Relaxed structures from a DFT study of an O vacancy in amorphous In-Ga oxide (In:Ga = 3:1)

They can include metastable forms and reference structures, such as a clean host or a free molecule. Learned potentials proposed many of the starting structures, and made any amorphous part.

A periodic cell (Ga18In54O107, charge +2), relaxed in r2SCAN:
179
Lattice="13.3473 0 0 0 13.3473 0 0 0 13.3473" pbc="T T T"
O 10.352 0.22 0.115
In 10.192 4.503 0.054
O 3.643 4.903 0.347
In 7.96 7.033 0.307
O 7.417 0.591 0.533
Ga 5.516 5.185 0.528
O 1.896 1.582 0.834
In 3.764 2.702 0.819
In 10.331 9.877 0.773
O 4.408 0.645 0.894
O 5.827 3.399 0.865
In 0.177 11.005 1.025
In 2.78 9.227 1.07
In 2.007 5.96 1.232
O 9.442 6.034 1.294
In 0.101 2.578 1.479
O 11.604 3.961 1.451
O 6.26 6.558 1.52
O 0.09 6.949 1.456
O 3.553 11.11 1.573
In 2.604 13.046 1.586
O 8.894 8.623 1.746
O 9.278 11.581 1.694
In 7.465 2.322 1.772
O 5.942 9.675 1.943
O 11.88 10.05 2.131
Ga 10.331 13.346 2.085
O 11.803 1.34 2.32
O 3.241 7.416 2.255
O 1.097 4.488 2.442
O 1.254 9.528 2.433
O 0.824 12.278 2.603
O 9.098 1.208 2.75
Ga 9.614 7.175 2.746
In 12.512 5.386 2.842
O 3.631 3.035 2.946
O 8.441 3.854 2.929
In 7.939 10.238 2.892
In 4.982 11.404 3.02
In 5.612 7.641 3.141
In 12.929 8.368 3.117
In 10.375 2.825 3.181
O 11.313 7.084 3.294
O 0.91 1.959 3.413
O 6.883 11.966 3.433
O 6.337 1.678 3.538
O 3.852 13.283 3.463
O 11.253 12.52 3.565
Ga 4.531 1.672 3.711
In 13.059 0.368 3.805
Ga 7.568 5.11 3.943
Ga 11.379 10.745 3.902
O 5.809 5.66 4.102
O 8.428 6.773 4.061
In 1.47 10.799 4.124
In 1.985 3.509 4.224
O 11.816 3.918 4.156
In 2.453 7.199 4.207
O 6.812 9.016 4.205
O 9.667 10.02 4.21
O 0.435 6.697 4.313
O 12.877 9.945 4.585
O 3.704 10.902 4.651
In 7.132 0.214 4.79
O 4.337 7.803 4.909
O 2.764 5.326 5.192
O 1.453 12.6 5.234
O 2.064 9.042 5.308
O 3.899 1.728 5.526
O 10.081 2.202 5.503
In 3.562 12.894 5.627
O 7.942 4.596 5.665
In 7.715 8.031 5.714
O 12.416 0.82 5.802
Ga 4.01 9.454 5.757
Ga 9.315 10.915 5.778
O 8.721 12.649 5.773
In 4.758 5.755 5.938
Ga 8.549 2.969 6.113
In 12 3.125 6.082
O 0.75 3.588 6.095
O 5.62 12.715 6.09
In 0.44 5.777 6.261
O 11.022 11.309 6.29
O 7.173 1.765 6.423
In 10.527 0.195 6.47
O 11.749 5.38 6.552
O 5.587 9.62 6.696
O 6.349 6.917 6.876
O 8.279 9.873 6.857
In 0.304 12.738 6.92
Ga 1.43 9.2 7.034
In 5.063 2.292 7.137
O 9.024 7.083 7.212
O 5.511 4.327 7.44
O 0.674 7.608 7.422
In 6.475 11.348 7.424
Ga 10.773 6.516 7.529
O 0.469 10.671 7.487
In 7.654 5.388 7.626
O 3.193 9.533 7.663
O 3.836 6.546 7.814
O 2.946 12.45 7.763
O 8.726 3.542 7.907
O 0.931 0.996 8.119
O 11.312 8.253 8.124
In 11.841 10.509 8.108
O 12.019 2.738 8.242
In 5.209 8.247 8.23
O 9.717 0.918 8.3
In 1.133 3.172 8.293
O 0.91 5.206 8.274
O 11.957 12.697 8.268
O 3.222 2.369 8.471
In 7.755 1.548 8.594
In 9.006 8.838 8.605
O 7.626 12.483 8.75
Ga 2.613 0.609 8.775
Ga 2.29 6.272 8.801
O 5.73 1.336 8.871
Ga 3.39 10.989 8.899
O 10.451 5.566 9.14
O 7.022 8.807 9.199
O 5.191 11.22 9.209
In 10.361 3.465 9.314
O 10.089 10.619 9.322
In 4.994 5.212 9.39
In 13.046 7.829 9.356
In 12.58 0.96 9.482
O 7.122 5.722 9.648
In 9.64 12.624 9.619
O 1.691 7.631 9.863
O 3.011 5.016 10.005
O 4.766 7.481 10.215
O 12.707 9.827 10.154
O 0.496 2.56 10.352
O 8.599 2.676 10.351
O 2.55 10.364 10.409
In 6.333 12.51 10.427
O 3.014 0.349 10.506
In 4.434 2.05 10.52
O 9.558 8.077 10.476
O 5.588 3.738 10.718
Ga 10.446 6.488 10.753
In 6.857 7.496 10.8
O 10.97 0.533 10.852
O 0.176 13.037 10.94
O 12.284 6.768 11.001
In 3.018 8.335 11.227
In 10.83 9.674 11.188
O 8.37 13.18 11.217
In 7.521 4.211 11.387
In 0.815 11.068 11.397
O 5.663 0.737 11.528
O 11.058 3.458 11.499
Ga 12.84 3.139 11.806
In 2.332 4.646 11.885
O 9.27 5.676 11.905
In 9.402 1.598 12.016
In 1.648 0.904 12.085
O 3.083 2.659 12.053
O 6.579 5.789 12.426
O 9.434 10.596 12.374
Ga 11.986 13.268 12.366
O 1.889 6.752 12.543
O 7.257 8.573 12.484
O 6.334 11.716 12.608
O 12.905 1.531 12.843
In 13.23 7.601 12.783
O 12.22 11.459 12.768
O 0.547 4.175 12.886
O 11.376 8.543 12.887
O 4.082 8.856 12.876
O 1.069 9.459 12.941
O 1.573 12.279 13.146
Ga 5.781 0.146 13.227
O 8.587 3.15 13.181
In 8.513 12.261 13.155
In 5.827 9.829 13.255

A periodic cell (Ga18In54O107, charge +2), relaxed in HSE06:
179
Lattice="13.3473 0 0 0 13.3473 0 0 0 13.3473" pbc="T T T"
In 10.173 4.503 0.048
O 10.365 0.224 0.097
In 7.918 7.03 0.33
O 3.637 4.894 0.369
Ga 5.511 5.167 0.544
O 7.396 0.572 0.556
O 1.897 1.577 0.848
In 3.761 2.69 0.84
In 10.309 9.865 0.765
O 4.398 0.637 0.886
O 5.817 3.389 0.904
In 0.173 11.019 1.031
In 2.763 9.242 1.072
In 2.004 5.983 1.226
O 9.409 6.035 1.278
O 11.598 3.986 1.431
O 0.092 6.962 1.45
In 0.102 2.587 1.46
O 6.214 6.575 1.517
O 3.555 11.103 1.592
In 2.614 13.036 1.592
O 9.264 11.572 1.677
In 7.453 2.298 1.792
O 8.888 8.621 1.752
O 5.947 9.674 1.957
Ga 10.349 0.022 2.051
O 11.871 10.042 2.098
O 11.814 1.368 2.297
O 3.199 7.432 2.257
O 1.092 4.509 2.421
O 1.24 9.553 2.427
O 0.829 12.291 2.604
O 9.13 1.24 2.698
Ga 9.615 7.166 2.734
In 12.512 5.392 2.83
O 8.426 3.846 2.928
In 7.937 10.244 2.898
O 3.624 3.001 2.969
In 4.972 11.389 3.041
In 12.931 8.373 3.107
In 10.375 2.845 3.154
O 11.323 7.089 3.247
In 5.626 7.64 3.165
O 0.875 2 3.411
O 6.863 11.939 3.47
O 11.278 12.523 3.495
O 3.854 13.264 3.473
O 6.341 1.636 3.561
Ga 4.534 1.647 3.735
In 13.052 0.389 3.777
Ga 11.367 10.754 3.841
Ga 7.586 5.103 3.962
O 11.777 3.947 4.146
O 5.835 5.676 4.118
O 8.472 6.749 4.078
In 1.456 10.804 4.124
In 1.968 3.539 4.194
In 2.45 7.199 4.208
O 6.853 8.98 4.204
O 9.667 10.055 4.203
O 0.438 6.697 4.317
O 12.856 9.961 4.548
O 3.701 10.887 4.665
In 7.097 0.178 4.838
O 4.328 7.807 4.906
O 2.788 5.325 5.164
O 1.473 12.581 5.248
O 2.043 9.038 5.294
O 10.083 2.21 5.519
O 3.943 1.674 5.554
In 3.569 12.867 5.645
O 7.933 4.575 5.679
In 7.748 8.011 5.716
O 8.738 12.661 5.748
O 12.403 0.801 5.768
Ga 3.991 9.447 5.778
Ga 9.318 10.925 5.783
In 4.763 5.761 5.935
Ga 8.547 2.954 6.132
In 11.985 3.147 6.064
O 0.727 3.608 6.069
O 5.62 12.661 6.121
In 0.43 5.795 6.27
O 11.004 11.332 6.323
O 7.171 1.757 6.447
In 10.524 0.204 6.479
O 11.757 5.395 6.566
O 5.566 9.602 6.725
O 8.292 9.857 6.85
O 6.367 6.906 6.863
In 0.289 12.751 6.896
Ga 1.403 9.209 7.015
In 5.063 2.295 7.154
O 9.032 7.075 7.227
O 5.497 4.326 7.43
O 0.659 7.619 7.432
Ga 10.785 6.529 7.546
O 0.441 10.679 7.458
In 6.455 11.312 7.464
In 7.658 5.387 7.626
O 3.159 9.546 7.643
O 3.862 6.541 7.83
O 2.966 12.458 7.785
O 8.724 3.549 7.917
O 0.935 0.999 8.095
O 11.317 8.264 8.134
In 11.835 10.542 8.118
O 11.981 2.723 8.211
O 0.988 5.192 8.234
In 5.239 8.215 8.232
O 9.676 0.874 8.297
In 1.136 3.163 8.253
O 11.978 12.72 8.258
O 3.217 2.375 8.463
In 7.75 1.558 8.611
In 9.019 8.842 8.607
Ga 2.608 0.621 8.774
Ga 2.317 6.274 8.823
O 7.601 12.434 8.788
O 5.738 1.364 8.88
Ga 3.377 10.978 8.898
O 10.477 5.57 9.148
O 7.044 8.774 9.198
O 5.175 11.192 9.237
In 10.369 3.481 9.312
O 10.091 10.631 9.326
In 5.003 5.17 9.381
In 13.058 7.871 9.365
In 12.592 0.963 9.473
O 7.095 5.721 9.643
In 9.613 12.618 9.634
O 1.696 7.63 9.869
O 3.047 5.053 10.048
O 4.766 7.52 10.219
O 12.701 9.851 10.155
O 0.47 2.582 10.297
O 8.613 2.683 10.343
O 2.526 10.365 10.406
O 2.998 0.387 10.508
In 4.446 2.032 10.544
O 9.583 8.087 10.469
In 6.33 12.46 10.454
O 5.609 3.713 10.713
O 10.979 0.523 10.834
Ga 10.462 6.5 10.753
In 6.833 7.487 10.803
O 0.195 13.051 10.938
O 12.295 6.808 10.999
In 3.023 8.35 11.222
In 10.832 9.675 11.185
O 8.373 13.196 11.232
In 7.532 4.206 11.386
In 0.815 11.082 11.411
O 5.633 0.676 11.528
O 11.065 3.44 11.485
Ga 12.851 3.138 11.777
In 2.352 4.644 11.905
O 9.289 5.659 11.883
In 9.435 1.607 11.992
In 1.663 0.894 12.107
O 3.096 2.659 12.071
Ga 12.004 13.278 12.344
O 6.589 5.76 12.447
O 9.455 10.615 12.37
O 7.227 8.548 12.49
O 1.888 6.756 12.552
O 6.344 11.69 12.62
O 12.927 1.537 12.82
In 13.234 7.623 12.789
O 12.258 11.486 12.766
O 0.559 4.162 12.856
O 11.385 8.565 12.882
O 4.059 8.898 12.875
O 1.061 9.474 12.949
Ga 5.776 0.123 13.235
O 8.593 3.138 13.154
O 1.591 12.284 13.152
In 8.522 12.274 13.156
In 5.82 9.817 13.276

A periodic cell (Ga18In54O107, charge +2), relaxed in r2SCAN:
179
Lattice="13.3473 0 0 0 13.3473 0 0 0 13.3473" pbc="T T T"
In 10.181 4.423 0.006
O 10.34 0.17 0.341
O 3.645 4.839 0.313
In 7.903 7.043 0.334
Ga 5.536 5.108 0.444
O 7.366 0.524 0.577
O 4.389 0.584 0.823
O 1.908 1.562 0.874
In 3.773 2.663 0.855
O 5.814 3.344 0.911
In 10.341 9.769 0.876
In 2.733 9.128 1.046
In 0.149 10.981 0.966
In 1.955 5.853 1.189
O 9.36 5.963 1.294
O 11.582 3.884 1.448
O 0.059 6.87 1.371
In 0.107 2.517 1.544
O 6.182 6.491 1.498
O 6.415 10.88 1.469
In 2.658 13.006 1.596
O 8.854 8.572 1.76
O 9.371 11.543 1.834
In 7.463 2.322 1.889
O 3.41 10.903 2.05
O 11.882 10.064 2.227
Ga 10.396 13.287 2.243
O 3.216 7.318 2.271
O 11.854 1.289 2.425
O 1.157 9.463 2.35
O 1.075 4.424 2.46
O 0.849 12.25 2.514
O 9.11 1.163 2.835
In 12.474 5.323 2.823
Ga 9.515 7.092 2.769
In 7.949 10.279 2.853
O 3.646 3.002 2.967
O 8.45 3.821 3.047
In 12.871 8.284 2.988
In 5.152 11.431 3.148
In 10.399 2.778 3.242
O 11.243 7.011 3.233
In 5.407 7.29 3.187
O 0.994 1.871 3.434
O 3.913 13.239 3.482
O 6.33 1.587 3.57
O 11.35 12.434 3.676
Ga 4.526 1.651 3.767
O 6.47 8.996 3.764
In 1.902 10.836 3.809
In 13.148 0.285 3.873
Ga 7.567 5.097 4.028
O 8.222 6.862 4.045
O 6.98 11.755 4.047
Ga 11.367 10.663 4.102
O 11.863 3.868 4.18
O 5.751 5.437 4.172
In 2.387 7.137 4.223
O 9.59 9.994 4.249
In 1.989 3.455 4.26
O 0.377 6.66 4.27
O 12.772 9.599 4.693
O 3.851 10.927 4.82
In 7.168 0.272 4.96
O 4.261 7.687 4.994
O 2.037 9.091 5.117
O 1.487 12.492 5.136
O 2.732 5.275 5.2
O 3.842 1.741 5.554
O 10.134 2.183 5.565
In 7.363 8.293 5.601
O 8.105 4.654 5.706
Ga 9.251 11.016 5.748
In 3.556 12.891 5.723
O 12.513 0.815 5.832
Ga 3.928 9.377 5.835
O 8.799 12.766 5.937
In 4.71 5.669 6.017
In 12.039 3.081 6.135
O 0.769 3.56 6.114
Ga 8.64 3.012 6.177
In 0.391 5.719 6.247
Ga 0.505 9.175 6.171
O 11.026 11.236 6.212
O 5.578 12.918 6.326
O 7.204 1.859 6.446
O 5.715 9.56 6.499
In 10.657 0.195 6.575
O 11.707 5.349 6.562
O 6.332 6.912 6.835
O 8.238 9.952 6.819
In 0.483 12.696 6.936
In 5.015 2.224 7.2
O 9.036 7.171 7.158
O 0.478 7.649 7.168
O 0.38 10.566 7.341
In 6.489 11.333 7.423
O 5.505 4.268 7.466
Ga 10.765 6.551 7.508
In 7.754 5.495 7.595
O 3.361 9.329 7.637
O 2.704 12.369 7.806
O 3.876 6.486 7.869
O 8.771 3.573 7.968
O 1.001 1.053 8.071
O 11.288 8.312 8.117
In 11.802 10.613 8.144
O 0.954 5.209 8.238
In 5.203 8.303 8.206
O 12.07 12.719 8.179
O 12.026 2.716 8.29
In 1.256 3.161 8.308
O 9.768 0.894 8.4
In 9.032 8.86 8.533
In 7.818 1.558 8.556
O 3.237 2.253 8.632
Ga 3.276 10.811 8.741
Ga 2.318 6.239 8.822
O 5.816 1.411 8.937
O 7.51 12.568 8.863
O 5.076 11.158 9.011
Ga 2.482 0.425 9.095
O 10.413 5.593 9.12
O 7.031 8.895 9.123
In 13.131 7.998 9.212
O 10.05 10.658 9.339
In 10.414 3.468 9.403
In 5.035 5.3 9.367
In 12.683 0.945 9.479
O 7.166 5.859 9.597
O 1.699 7.606 9.833
In 9.557 12.645 9.757
O 3.043 4.971 10.001
O 12.715 9.938 10.128
O 4.817 7.524 10.226
In 5.794 12.745 10.192
O 0.575 2.589 10.368
O 8.556 2.739 10.39
O 2.563 10.29 10.36
O 1.014 13.116 10.424
O 3.7 0.196 10.472
In 4.527 2.199 10.518
O 9.511 8.111 10.476
Ga 10.479 6.535 10.706
O 11.207 0.282 10.792
O 5.611 3.914 10.776
In 6.931 7.648 10.764
O 12.295 6.952 10.89
In 7.603 4.455 11.233
In 3.06 8.342 11.207
In 10.841 9.681 11.187
In 0.9 11.145 11.34
O 8.439 13.041 11.421
O 11.201 3.702 11.469
O 6.06 1.136 11.62
Ga 12.903 3.169 11.806
In 2.378 4.601 11.862
O 9.31 5.721 11.89
O 3.105 2.571 12.046
In 8.151 1.585 12.107
In 1.734 0.878 12.152
O 5.842 11.85 12.154
O 6.59 5.856 12.415
Ga 11.745 0.062 12.533
O 1.957 6.778 12.537
O 7.23 8.63 12.522
O 9.515 10.566 12.495
O 12.444 11.666 12.626
In 13.286 7.604 12.691
O 12.959 1.497 12.784
O 0.635 4.178 12.917
O 11.494 8.64 12.913
O 4.111 8.926 12.91
O 1.092 9.482 12.897
Ga 5.733 0.081 13.126
In 5.829 10.024 13.066
O 1.759 12.264 13.104
O 8.454 3.232 13.291
In 8.633 12.225 13.335

A periodic cell (Ga18In54O107, charge +2), relaxed in HSE06:
179
Lattice="13.3473 0 0 0 13.3473 0 0 0 13.3473" pbc="T T T"
O 3.636 4.825 0.328
O 10.419 0.129 0.353
In 7.855 7.043 0.351
Ga 5.531 5.09 0.465
O 7.373 0.511 0.574
O 4.389 0.578 0.824
O 1.912 1.574 0.89
In 3.774 2.653 0.883
O 5.805 3.333 0.946
In 10.319 9.759 0.869
In 0.134 10.974 0.988
In 2.719 9.148 1.054
In 1.961 5.884 1.184
O 9.326 5.964 1.265
O 11.576 3.9 1.428
O 0.07 6.885 1.365
In 0.107 2.524 1.538
O 6.127 6.515 1.49
O 6.338 10.77 1.513
In 2.658 13.005 1.588
O 8.845 8.564 1.756
O 9.345 11.528 1.815
In 7.467 2.302 1.911
O 3.381 10.915 2.061
O 11.87 10.051 2.208
Ga 10.431 13.299 2.24
O 3.195 7.337 2.276
O 11.875 1.31 2.426
O 1.072 4.442 2.43
O 1.147 9.473 2.369
O 0.854 12.258 2.507
Ga 9.514 7.077 2.748
O 9.151 1.187 2.783
In 12.474 5.323 2.804
In 7.931 10.279 2.854
O 3.646 2.978 2.998
In 12.87 8.282 2.986
O 8.442 3.809 3.059
In 5.13 11.451 3.142
In 10.402 2.794 3.223
O 11.252 7.003 3.171
In 5.415 7.294 3.208
O 0.972 1.91 3.44
O 3.906 13.233 3.485
O 6.338 1.552 3.593
O 11.386 12.426 3.637
Ga 4.534 1.632 3.795
O 6.53 8.941 3.802
In 1.912 10.847 3.808
In 13.161 0.302 3.862
Ga 7.584 5.091 4.049
O 6.957 11.762 4.011
O 8.278 6.828 4.065
Ga 11.358 10.661 4.079
In 1.97 3.496 4.227
O 11.836 3.892 4.17
O 5.77 5.459 4.184
In 2.379 7.15 4.226
O 9.584 10.024 4.239
O 0.381 6.655 4.273
O 12.729 9.571 4.691
O 3.855 10.914 4.816
In 7.124 0.232 5.01
O 4.249 7.692 4.99
O 2.021 9.1 5.116
O 1.506 12.489 5.138
O 2.75 5.281 5.17
O 3.901 1.673 5.593
O 10.134 2.195 5.58
In 7.382 8.274 5.623
O 8.068 4.623 5.731
Ga 9.254 11.022 5.75
In 3.575 12.86 5.747
O 12.505 0.805 5.809
Ga 3.932 9.376 5.839
O 8.817 12.776 5.895
In 4.708 5.676 6.012
In 12.029 3.095 6.119
O 0.751 3.579 6.093
Ga 8.631 2.993 6.199
Ga 0.482 9.177 6.159
O 11.017 11.25 6.221
In 0.376 5.733 6.254
O 5.591 12.827 6.35
O 7.199 1.839 6.474
O 5.717 9.537 6.516
In 10.655 0.206 6.574
O 11.709 5.361 6.571
O 6.337 6.898 6.835
O 8.247 9.947 6.817
In 0.479 12.706 6.915
In 5.012 2.242 7.231
O 9.039 7.168 7.173
O 0.453 7.659 7.172
O 0.355 10.579 7.313
O 5.467 4.272 7.459
Ga 10.773 6.562 7.519
In 6.487 11.28 7.478
In 7.763 5.499 7.598
O 3.37 9.331 7.638
O 2.709 12.363 7.816
O 3.887 6.486 7.878
O 8.761 3.575 7.984
O 1.008 1.052 8.053
O 11.285 8.318 8.129
In 11.802 10.643 8.146
O 1.013 5.192 8.204
In 5.201 8.289 8.202
O 12.084 12.738 8.16
O 11.974 2.696 8.264
In 1.265 3.151 8.277
O 9.731 0.851 8.392
In 9.046 8.867 8.533
In 7.812 1.553 8.574
O 3.23 2.259 8.645
Ga 3.269 10.802 8.75
Ga 2.328 6.245 8.836
O 5.819 1.414 8.942
O 7.487 12.537 8.906
O 5.065 11.129 9.045
Ga 2.478 0.424 9.098
O 10.429 5.598 9.121
O 7.042 8.887 9.101
In 13.134 8.035 9.218
O 10.055 10.667 9.335
In 10.413 3.484 9.405
In 5.034 5.29 9.356
In 12.69 0.955 9.459
O 7.148 5.875 9.591
O 1.695 7.614 9.829
In 9.551 12.64 9.769
O 3.065 5.019 10.043
O 12.708 9.957 10.123
O 4.821 7.551 10.225
In 5.771 12.728 10.203
O 0.542 2.614 10.312
O 3.724 0.192 10.446
O 8.545 2.753 10.396
O 2.539 10.282 10.361
O 1.038 13.146 10.431
In 4.529 2.188 10.525
O 9.518 8.117 10.47
O 5.626 3.895 10.737
Ga 10.486 6.543 10.702
In 6.923 7.667 10.743
O 11.241 0.255 10.771
O 12.294 6.99 10.894
In 7.602 4.477 11.205
In 3.059 8.341 11.205
In 10.847 9.673 11.178
In 0.922 11.17 11.362
O 8.483 13.09 11.437
O 11.198 3.689 11.459
O 6.046 1.119 11.628
Ga 12.908 3.178 11.775
In 2.39 4.595 11.877
O 9.32 5.696 11.86
O 3.106 2.561 12.046
In 8.096 1.612 12.102
In 1.74 0.887 12.171
O 5.858 11.84 12.168
O 6.594 5.817 12.438
Ga 11.787 0.065 12.508
O 1.953 6.794 12.543
O 7.199 8.607 12.513
O 9.542 10.582 12.482
O 12.507 11.688 12.63
In 13.286 7.627 12.7
O 12.984 1.511 12.758
O 0.639 4.181 12.877
O 11.499 8.662 12.91
O 4.077 8.966 12.902
O 1.081 9.504 12.928
Ga 5.74 0.067 13.137
In 5.817 10.015 13.063
O 1.8 12.292 13.091
O 8.459 3.207 13.314
In 10.16 4.415 13.341
In 8.704 12.262 13.318

A periodic cell (Ga18In54O107), relaxed in r2SCAN:
179
Lattice="13.3473 0 0 0 13.3473 0 0 0 13.3473" pbc="T T T"
In 10.172 4.433 0.043
O 3.648 4.839 0.222
In 8.031 6.989 0.234
In 8.545 12.31 0.165
O 8.846 2.901 0.308
Ga 5.535 5.182 0.387
O 10.408 0.11 0.465
O 7.29 0.651 0.578
O 4.342 0.636 0.811
In 3.808 2.703 0.798
O 5.86 3.401 0.756
O 1.879 1.662 0.861
In 10.349 9.825 0.897
In 0.262 10.964 0.892
In 1.875 5.803 1.062
In 3.059 9.106 1.22
O 0.025 6.873 1.322
O 6.871 11.193 1.285
O 11.653 3.91 1.43
O 9.346 5.899 1.403
O 6.286 6.484 1.437
In 0.067 2.544 1.566
In 2.595 13.141 1.638
In 7.46 2.439 1.835
O 8.901 8.568 1.771
O 5.06 9.278 2.014
O 3.276 11.16 1.99
O 9.501 11.552 1.975
O 3.087 7.144 2.178
O 11.952 10.083 2.204
O 1.254 9.475 2.266
Ga 10.475 13.241 2.33
O 1.043 4.418 2.437
O 11.817 1.337 2.534
O 0.781 12.285 2.492
In 12.454 5.346 2.811
Ga 9.556 7.106 2.793
O 3.676 2.981 2.937
In 12.968 8.308 2.945
In 8.017 10.305 2.917
In 5.15 11.326 2.978
O 9.106 1.003 3.051
In 5.584 7.496 3.084
O 8.498 3.75 3.169
O 11.309 7.079 3.201
In 10.367 2.759 3.327
O 6.336 1.66 3.43
O 1.027 1.86 3.425
O 3.974 13.233 3.513
Ga 4.559 1.631 3.755
In 1.923 10.884 3.768
O 11.41 12.443 3.798
In 13.196 0.282 3.91
O 6.881 8.904 3.967
Ga 11.402 10.647 4.027
O 6.907 11.808 3.969
O 5.936 5.566 4.122
In 2.428 7.053 4.144
In 1.998 3.487 4.195
O 11.841 3.898 4.213
Ga 7.712 5.069 4.171
O 8.531 6.737 4.244
O 0.395 6.637 4.257
O 9.66 10.022 4.337
In 7.582 0.366 4.449
O 12.796 9.618 4.678
O 3.917 10.89 4.77
O 4.292 7.679 4.855
O 2.037 9.068 5.029
O 2.851 5.212 5.091
O 1.558 12.507 5.122
O 3.979 1.647 5.576
O 10.136 2.176 5.715
In 7.556 8.134 5.735
Ga 3.92 9.316 5.745
In 3.756 12.82 5.726
O 12.544 0.837 5.847
Ga 9.262 10.999 5.844
O 8.122 4.549 5.88
In 4.78 5.675 5.881
O 8.726 12.762 5.956
In 12.089 3.032 6.127
O 0.78 3.631 6.083
O 7.219 1.816 6.197
In 0.231 5.765 6.21
Ga 0.549 9.214 6.152
O 10.989 11.322 6.346
Ga 8.671 2.94 6.52
O 5.678 9.358 6.49
In 10.692 0.181 6.642
O 11.574 5.399 6.611
O 5.715 12.718 6.623
O 6.313 6.832 6.876
O 8.251 9.935 6.921
In 0.551 12.74 6.924
O 0.437 7.684 7.143
In 5.065 2.261 7.217
O 8.967 7.241 7.265
O 0.385 10.605 7.322
O 5.458 4.28 7.403
Ga 10.725 6.681 7.539
O 3.271 9.31 7.528
In 6.377 10.945 7.59
In 7.433 0.392 7.715
In 7.747 5.493 7.694
O 3.753 6.461 7.73
O 2.693 12.38 7.761
O 1.027 1.153 8.049
O 11.257 8.421 8.105
O 0.791 5.257 8.188
In 5.069 8.194 8.183
In 11.808 10.7 8.199
O 12.152 12.798 8.198
O 9.45 0.704 8.297
O 11.928 2.68 8.258
In 1.376 3.264 8.339
O 8.774 3.642 8.261
O 3.288 2.249 8.612
Ga 2.186 6.307 8.7
In 8.978 8.949 8.713
Ga 3.14 10.76 8.662
O 5.935 1.345 8.857
Ga 2.477 0.44 9.049
O 4.92 10.944 9.113
O 7.407 12.132 9.086
In 4.856 5.256 9.237
O 10.416 5.804 9.201
In 13.07 8.062 9.21
O 6.922 8.81 9.161
In 10.555 3.73 9.366
O 10.052 10.781 9.409
In 12.707 1.022 9.485
O 7.001 5.845 9.606
O 1.653 7.669 9.743
O 2.823 4.882 9.782
In 9.476 12.735 9.91
O 12.698 10.011 10.107
O 4.599 7.431 10.168
O 0.526 2.692 10.334
O 2.406 10.314 10.267
In 5.646 12.535 10.307
O 3.688 0.128 10.395
O 1.011 13.203 10.401
In 4.565 2.093 10.454
O 9.617 8.286 10.568
O 5.334 3.959 10.739
O 11.207 0.355 10.789
Ga 10.498 6.7 10.839
In 6.606 7.59 10.849
O 12.338 6.988 10.907
In 7.424 4.318 11.044
In 2.882 8.423 11.238
In 10.878 9.895 11.269
In 0.862 11.22 11.309
O 11.171 3.738 11.428
O 5.966 1.024 11.608
O 8.481 13.246 11.587
Ga 12.886 3.227 11.814
In 2.421 4.589 11.75
O 3.091 2.538 11.97
O 9.382 5.878 12.044
In 7.966 1.822 12.055
In 1.685 0.934 12.162
O 6.601 5.826 12.314
O 5.689 11.755 12.269
O 1.918 6.733 12.419
Ga 11.695 0.086 12.546
O 7.214 8.587 12.52
O 9.499 10.711 12.568
O 12.415 11.674 12.574
In 13.291 7.675 12.684
O 12.915 1.547 12.778
O 4.078 8.991 12.782
O 1.098 9.504 12.762
O 0.68 4.21 12.871
O 11.484 8.703 12.916
O 1.688 12.348 13.088
Ga 5.705 0.025 13.176
In 5.864 9.921 13.344
